Relaxed structures from a DFT study of Re on Zr's site in free-standing monolayer 1T-ZrSe2

They can include metastable forms and reference structures, such as a clean host or a free molecule. Learned potentials proposed many of the starting structures, and made any amorphous part.

A slab (ReSe128Zr63, charge -1, net moment 2 μB), relaxed in r2SCAN+rVV10:
192
Lattice="30.3431 0 0 -15.1715 26.2779 0 0 0 19" pbc="T T F"
Se 1.797 1.004 7.909
Se 28.557 1.033 7.947
Se 5.655 1.073 7.928
Se 9.466 1.088 7.939
Se 13.268 1.091 7.938
Se 17.071 1.092 7.932
Se 20.877 1.091 7.93
Se 24.693 1.084 7.932
Se -0.008 4.335 7.932
Se 3.747 4.336 7.938
Se 7.565 4.364 7.933
Se 11.366 4.374 7.937
Se 15.166 4.377 7.932
Se 18.967 4.377 7.927
Se 22.77 4.372 7.924
Se 26.58 4.352 7.933
Se -1.884 7.639 7.942
Se 1.879 7.634 7.946
Se 5.666 7.644 7.942
Se 9.468 7.658 7.936
Se 13.265 7.664 7.934
Se 17.064 7.665 7.928
Se 20.864 7.662 7.925
Se 24.666 7.652 7.929
Se -3.785 10.94 7.933
Se 0.005 10.934 7.943
Se 3.783 10.935 7.944
Se 7.574 10.945 7.941
Se 22.762 10.948 7.928
Se 11.37 10.952 7.934
Se 15.166 10.956 7.931
Se 18.964 10.953 7.928
Se -5.685 14.234 7.934
Se -1.891 14.229 7.94
Se 1.9 14.228 7.945
Se 5.687 14.234 7.943
Se 9.479 14.244 7.938
Se 13.273 14.248 7.931
Se 17.066 14.247 7.93
Se 20.861 14.242 7.93
Se -7.586 17.525 7.935
Se -3.79 17.518 7.94
Se 0.005 17.516 7.943
Se 3.799 17.519 7.944
Se 7.592 17.533 7.941
Se 11.384 17.548 7.935
Se 15.174 17.544 7.924
Se 18.963 17.536 7.931
Se -9.486 20.817 7.936
Se -5.692 20.806 7.94
Se -1.894 20.802 7.942
Se 1.903 20.802 7.941
Se 5.704 20.808 7.942
Se 9.499 20.835 7.94
Se 17.071 20.845 7.921
Se 13.29 20.866 7.93
Se -11.387 24.095 7.912
Se -7.598 24.086 7.939
Se -3.799 24.086 7.94
Se 0.002 24.086 7.939
Se 3.804 24.086 7.935
Se 7.613 24.091 7.94
Se 11.413 24.119 7.927
Se 15.201 24.222 7.907
Re 0.001 0.002 9.499
Zr 7.545 0.001 9.501
Zr 11.361 0 9.505
Zr 15.171 0 9.499
Zr 18.982 -0.001 9.493
Zr 22.798 -0.001 9.496
Zr 26.631 0.008 9.509
Zr 1.806 3.13 9.503
Zr 28.479 3.211 9.511
Zr 5.632 3.259 9.478
Zr 9.452 3.277 9.501
Zr 13.263 3.282 9.498
Zr 17.07 3.283 9.492
Zr 20.876 3.278 9.487
Zr 24.682 3.268 9.484
Zr -3.771 6.535 9.497
Zr 0.007 6.509 9.528
Zr 3.75 6.495 9.505
Zr 7.555 6.553 9.492
Zr 11.361 6.564 9.498
Zr 15.165 6.57 9.492
Zr 18.969 6.567 9.488
Zr 22.771 6.559 9.487
Zr -5.68 9.839 9.491
Zr -1.888 9.825 9.502
Zr 1.898 9.82 9.516
Zr 5.673 9.826 9.505
Zr 9.468 9.85 9.497
Zr 13.267 9.859 9.495
Zr 17.065 9.859 9.49
Zr 20.864 9.852 9.488
Zr -7.586 13.139 9.493
Zr -3.789 13.128 9.5
Zr 0.004 13.122 9.506
Zr 3.797 13.126 9.511
Zr 7.586 13.139 9.503
Zr 18.96 13.15 9.49
Zr 11.375 13.152 9.495
Zr 15.168 13.156 9.492
Zr -9.491 16.438 9.496
Zr -5.693 16.425 9.5
Zr -1.893 16.419 9.506
Zr 1.904 16.419 9.508
Zr 5.703 16.427 9.509
Zr 9.498 16.451 9.5
Zr 13.274 16.458 9.485
Zr 17.06 16.453 9.493
Zr -11.399 19.743 9.495
Zr -7.599 19.719 9.503
Zr -3.798 19.711 9.505
Zr 0.006 19.709 9.507
Zr 3.81 19.714 9.506
Zr 7.616 19.724 9.512
Zr 11.42 19.78 9.497
Zr 15.165 19.768 9.469
Zr -9.512 23.01 9.509
Zr -5.706 23 9.506
Zr -1.9 22.995 9.505
Zr 1.908 22.995 9.503
Zr 5.718 23.001 9.501
Zr 9.537 23.018 9.523
Zr -13.309 23.066 9.484
Zr 13.363 23.147 9.498
Zr -11.46 26.269 9.49
Se -0.031 2.057 11.093
Se 3.758 2.158 11.073
Se 7.558 2.185 11.06
Se 11.368 2.19 11.065
Se 15.171 2.192 11.06
Se 18.972 2.193 11.055
Se 22.771 2.193 11.055
Se 26.558 2.185 11.084
Se -1.902 5.434 11.073
Se 1.88 5.412 11.07
Se 5.671 5.442 11.062
Se 9.468 5.469 11.062
Se 13.27 5.475 11.06
Se 17.068 5.476 11.055
Se 20.864 5.473 11.052
Se 24.657 5.462 11.055
Se -3.793 8.742 11.06
Se -0.005 8.734 11.073
Se 3.786 8.729 11.068
Se 7.579 8.743 11.066
Se 11.373 8.758 11.06
Se 15.169 8.762 11.057
Se 18.964 8.76 11.053
Se 22.758 8.753 11.053
Se -5.691 12.036 11.057
Se -1.898 12.031 11.064
Se 1.896 12.03 11.071
Se 5.692 12.034 11.068
Se 9.485 12.044 11.063
Se 17.066 12.05 11.055
Se 20.858 12.044 11.054
Se 13.274 12.051 11.058
Se -7.591 15.33 11.059
Se -3.795 15.324 11.064
Se 0.002 15.322 11.068
Se 3.8 15.326 11.071
Se 7.597 15.333 11.065
Se 11.39 15.343 11.06
Se 15.17 15.345 11.055
Se 18.959 15.338 11.057
Se -9.494 18.625 11.06
Se -5.694 18.615 11.065
Se -1.896 18.612 11.068
Se 1.904 18.615 11.069
Se 5.703 18.621 11.069
Se 9.506 18.635 11.062
Se 13.295 18.645 11.054
Se 17.057 18.639 11.052
Se -11.407 21.925 11.06
Se -7.599 21.904 11.068
Se -3.797 21.9 11.068
Se 0.004 21.901 11.067
Se 3.805 21.905 11.065
Se 7.607 21.915 11.07
Se 11.426 21.943 11.063
Se 15.182 21.943 11.066
Se -13.385 25.245 11.05
Se -9.521 25.192 11.064
Se -5.706 25.186 11.067
Se -1.899 25.186 11.065
Se 1.904 25.188 11.061
Se 5.706 25.192 11.06
Se 9.516 25.206 11.071
Se 13.375 25.275 11.089

A slab (ReSe72Zr35, charge -2, net moment 1 μB), relaxed in rev-vdW-DF2:
108
Lattice="22.6628 0 0 -11.3314 19.6266 0 0 0 19" pbc="T T F"
Se 1.846 1.051 7.735
Se 20.906 1.04 7.911
Se 5.629 1.072 7.877
Se 9.437 1.073 7.898
Se 13.234 1.076 7.903
Se 17.057 1.068 7.908
Se -0.002 4.336 7.915
Se 3.718 4.323 7.884
Se 18.946 4.328 7.913
Se 7.536 4.353 7.868
Se 11.333 4.356 7.878
Se 15.131 4.35 7.885
Se 1.861 7.613 7.947
Se 5.632 7.631 7.902
Se 9.436 7.64 7.874
Se 13.233 7.64 7.877
Se 17.031 7.631 7.909
Se -3.755 10.909 7.939
Se 3.756 10.905 7.941
Se 7.54 10.932 7.904
Se 11.331 10.929 7.878
Se 15.124 10.934 7.906
Se -5.66 14.199 7.931
Se 5.661 14.196 7.934
Se 9.446 14.245 7.902
Se 13.223 14.232 7.898
Se -3.794 17.44 7.926
Se -0.002 17.434 7.936
Se 3.791 17.439 7.933
Se -7.571 17.471 7.891
Se 7.571 17.47 7.916
Se 11.348 17.692 7.948
Se -1.858 7.615 7.951
Se 0.003 10.899 7.959
Se -1.887 14.178 7.952
Se 1.89 14.176 7.954
Zr 5.589 3.243 9.424
Zr 7.519 6.529 9.44
Zr 11.325 6.536 9.444
Zr 15.134 6.537 9.45
Zr 9.441 9.828 9.449
Zr 13.227 9.832 9.449
Zr 11.336 13.145 9.447
Zr 7.466 0.006 9.484
Zr 11.307 0.009 9.496
Zr 15.14 0.011 9.486
Zr 18.998 0.009 9.53
Zr 3.596 0.053 9.474
Re 0.164 0.312 9.484
Zr 1.754 3.03 9.499
Zr -1.738 3.109 9.527
Zr 9.415 3.26 9.451
Zr 13.243 3.266 9.458
Zr 17.071 3.251 9.455
Zr 3.707 6.423 9.495
Zr -3.722 6.456 9.502
Zr -5.644 9.795 9.488
Zr -1.885 9.775 9.538
Zr 1.889 9.77 9.545
Zr 5.644 9.777 9.491
Zr -7.565 13.124 9.494
Zr -3.795 13.097 9.527
Zr -0.005 13.071 9.539
Zr 3.787 13.084 9.531
Zr 7.567 13.106 9.489
Zr -5.723 16.405 9.524
Zr -1.909 16.37 9.529
Zr 1.896 16.367 9.528
Zr 5.708 16.381 9.527
Zr -9.501 16.481 9.45
Zr 9.501 16.467 9.483
Zr 0.01 6.447 9.567
Se 7.529 2.2 11.037
Se 11.326 2.202 11.046
Se 15.124 2.197 11.05
Se 5.666 5.422 11.041
Se 9.44 5.457 11.026
Se 13.222 5.459 11.031
Se 7.567 8.709 11.042
Se 11.332 8.73 11.026
Se 15.097 8.716 11.045
Se 9.463 12.007 11.043
Se 13.203 12.008 11.045
Se 9.638 18.678 11.023
Se 3.763 2.171 11.08
Se 18.907 2.172 11.093
Se -1.886 5.41 11.115
Se 1.889 5.384 11.11
Se 16.998 5.432 11.057
Se -3.792 8.707 11.087
Se 0.001 8.702 11.12
Se 3.793 8.694 11.083
Se -5.69 12.001 11.078
Se -1.897 11.993 11.107
Se 1.897 11.992 11.109
Se 5.696 11.998 11.076
Se -7.608 15.312 11.069
Se -3.8 15.282 11.097
Se -0.002 15.279 11.103
Se 3.796 15.278 11.1
Se 7.611 15.306 11.072
Se 11.337 15.303 11.057
Se -9.556 18.643 11.066
Se -5.719 18.573 11.073
Se -1.906 18.562 11.075
Se 1.905 18.562 11.075
Se 5.706 18.564 11.081
Se -0.005 2.134 11.265

A slab (ReSe128Zr63, charge -2, net moment 1 μB), relaxed in r2SCAN+rVV10:
192
Lattice="30.3431 0 0 -15.1715 26.2779 0 0 0 19" pbc="T T F"
Se 1.865 1.044 7.746
Se 5.652 1.077 7.882
Se 9.466 1.082 7.902
Se 13.271 1.084 7.908
Se 17.075 1.085 7.91
Se 20.882 1.088 7.909
Se 24.712 1.08 7.913
Se 28.573 1.05 7.921
Se -0.009 4.348 7.931
Se 3.727 4.331 7.906
Se 26.604 4.348 7.931
Se 7.564 4.368 7.884
Se 11.367 4.372 7.89
Se 15.172 4.374 7.892
Se 18.976 4.374 7.897
Se 22.781 4.371 7.903
Se 5.65 7.648 7.92
Se 9.465 7.662 7.892
Se 13.269 7.666 7.887
Se 17.073 7.667 7.89
Se 20.877 7.664 7.902
Se 24.685 7.654 7.93
Se 7.565 10.95 7.921
Se 11.368 10.958 7.898
Se 15.171 10.961 7.894
Se 18.974 10.959 7.903
Se 22.776 10.953 7.926
Se -5.676 14.237 7.948
Se 5.676 14.235 7.946
Se 9.473 14.25 7.922
Se 20.871 14.25 7.925
Se 13.272 14.254 7.905
Se 17.072 14.254 7.907
Se -7.581 17.531 7.943
Se 7.583 17.532 7.94
Se 11.38 17.554 7.923
Se 15.173 17.551 7.909
Se 18.968 17.551 7.927
Se -9.488 20.824 7.936
Se -5.692 20.806 7.946
Se 5.696 20.807 7.945
Se 9.493 20.829 7.936
Se 13.287 20.876 7.918
Se 17.068 20.857 7.916
Se -11.396 24.102 7.899
Se -7.606 24.081 7.922
Se -3.802 24.078 7.931
Se 0.001 24.078 7.933
Se 3.803 24.081 7.931
Se 7.61 24.087 7.929
Se 11.404 24.115 7.923
Se -1.871 7.636 7.964
Se 1.865 7.632 7.96
Se -3.773 10.94 7.953
Se 0.002 10.932 7.97
Se 3.77 10.936 7.952
Se -1.89 14.228 7.966
Se 1.892 14.227 7.966
Se -3.788 17.519 7.959
Se 0.001 17.514 7.964
Se 3.791 17.518 7.957
Se -1.896 20.799 7.952
Se 1.899 20.799 7.951
Se 15.195 24.331 7.966
Zr 5.595 3.253 9.42
Zr 7.535 6.54 9.447
Zr 11.352 6.557 9.447
Zr 15.167 6.567 9.446
Zr 13.266 9.853 9.449
Zr -13.331 23.124 9.449
Zr 3.623 0.043 9.463
Zr 7.498 0.011 9.468
Zr 11.339 0.006 9.478
Zr 15.164 0.005 9.48
Zr 18.985 0.006 9.481
Zr 22.815 0.016 9.472
Zr 26.672 0.017 9.517
Re 0.157 0.333 9.479
Zr 1.732 3.002 9.497
Zr -1.756 3.125 9.523
Zr 9.432 3.271 9.453
Zr 13.257 3.282 9.454
Zr 17.078 3.284 9.458
Zr 20.9 3.281 9.464
Zr 24.733 3.268 9.456
Zr 3.717 6.441 9.495
Zr -3.731 6.482 9.507
Zr 18.981 6.563 9.454
Zr 22.797 6.553 9.463
Zr -5.66 9.816 9.497
Zr -1.884 9.796 9.531
Zr 1.892 9.792 9.539
Zr 5.656 9.799 9.493
Zr 9.461 9.842 9.459
Zr 20.877 9.849 9.466
Zr 17.071 9.856 9.452
Zr -7.576 13.132 9.494
Zr -3.787 13.117 9.524
Zr 0.001 13.105 9.535
Zr 3.79 13.112 9.524
Zr 7.576 13.123 9.491
Zr 11.375 13.148 9.466
Zr 15.171 13.155 9.459
Zr 18.968 13.151 9.469
Zr -9.488 16.446 9.492
Zr -5.696 16.429 9.516
Zr -1.898 16.415 9.531
Zr 1.898 16.412 9.53
Zr 5.697 16.424 9.514
Zr 9.491 16.44 9.489
Zr 13.282 16.46 9.469
Zr 17.068 16.462 9.47
Zr -7.609 19.739 9.508
Zr -3.806 19.717 9.519
Zr -0.001 19.71 9.523
Zr 3.805 19.714 9.517
Zr 7.61 19.731 9.507
Zr -11.397 19.772 9.497
Zr 11.41 19.765 9.487
Zr 15.178 19.781 9.459
Zr -9.536 23.049 9.509
Zr -5.722 23.015 9.506
Zr -1.909 23.002 9.506
Zr 1.904 23 9.504
Zr 5.719 23.011 9.502
Zr 9.535 23.033 9.51
Zr 13.348 23.128 9.479
Zr 0.016 6.46 9.569
Se 7.555 2.195 11.017
Se 11.365 2.201 11.025
Se 15.169 2.203 11.026
Se 18.972 2.2 11.029
Se 22.776 2.194 11.032
Se 5.681 5.432 11.029
Se 24.656 5.448 11.049
Se 9.47 5.47 11.014
Se 13.27 5.478 11.012
Se 17.068 5.48 11.016
Se 20.866 5.474 11.025
Se 7.588 8.734 11.033
Se 22.753 8.744 11.042
Se 11.377 8.755 11.015
Se 15.169 8.76 11.013
Se 18.962 8.758 11.021
Se 9.491 12.036 11.036
Se 13.278 12.045 11.021
Se 17.064 12.047 11.023
Se 20.852 12.04 11.04
Se 11.392 15.337 11.038
Se 15.172 15.341 11.03
Se 18.953 15.337 11.042
Se 13.293 18.642 11.038
Se 17.053 18.64 11.042
Se 15.179 21.947 11.042
Se -9.529 25.213 11.041
Se -5.711 25.202 11.044
Se -1.902 25.199 11.048
Se 1.904 25.199 11.048
Se 5.712 25.202 11.045
Se -13.385 25.296 11.033
Se 13.459 25.332 11
Se 3.776 2.164 11.054
Se 26.565 2.175 11.072
Se -1.895 5.427 11.1
Se 1.89 5.394 11.087
Se -3.798 8.733 11.075
Se 0 8.732 11.101
Se 3.799 8.717 11.067
Se -5.699 12.033 11.067
Se -1.9 12.029 11.09
Se 1.902 12.027 11.091
Se 5.701 12.027 11.063
Se -7.6 15.331 11.063
Se -3.8 15.325 11.084
Se 0.002 15.324 11.092
Se 3.804 15.324 11.082
Se 7.603 15.33 11.058
Se -9.502 18.632 11.061
Se -5.701 18.621 11.075
Se -1.899 18.619 11.084
Se 1.904 18.619 11.083
Se 5.706 18.621 11.073
Se 9.511 18.635 11.054
Se -11.424 21.95 11.053
Se -7.605 21.916 11.066
Se -3.802 21.912 11.07
Se 0.002 21.911 11.071
Se 3.806 21.912 11.067
Se 7.608 21.916 11.065
Se 11.434 21.949 11.052
Se 9.519 25.208 11.055
Se -0.026 2.152 11.254
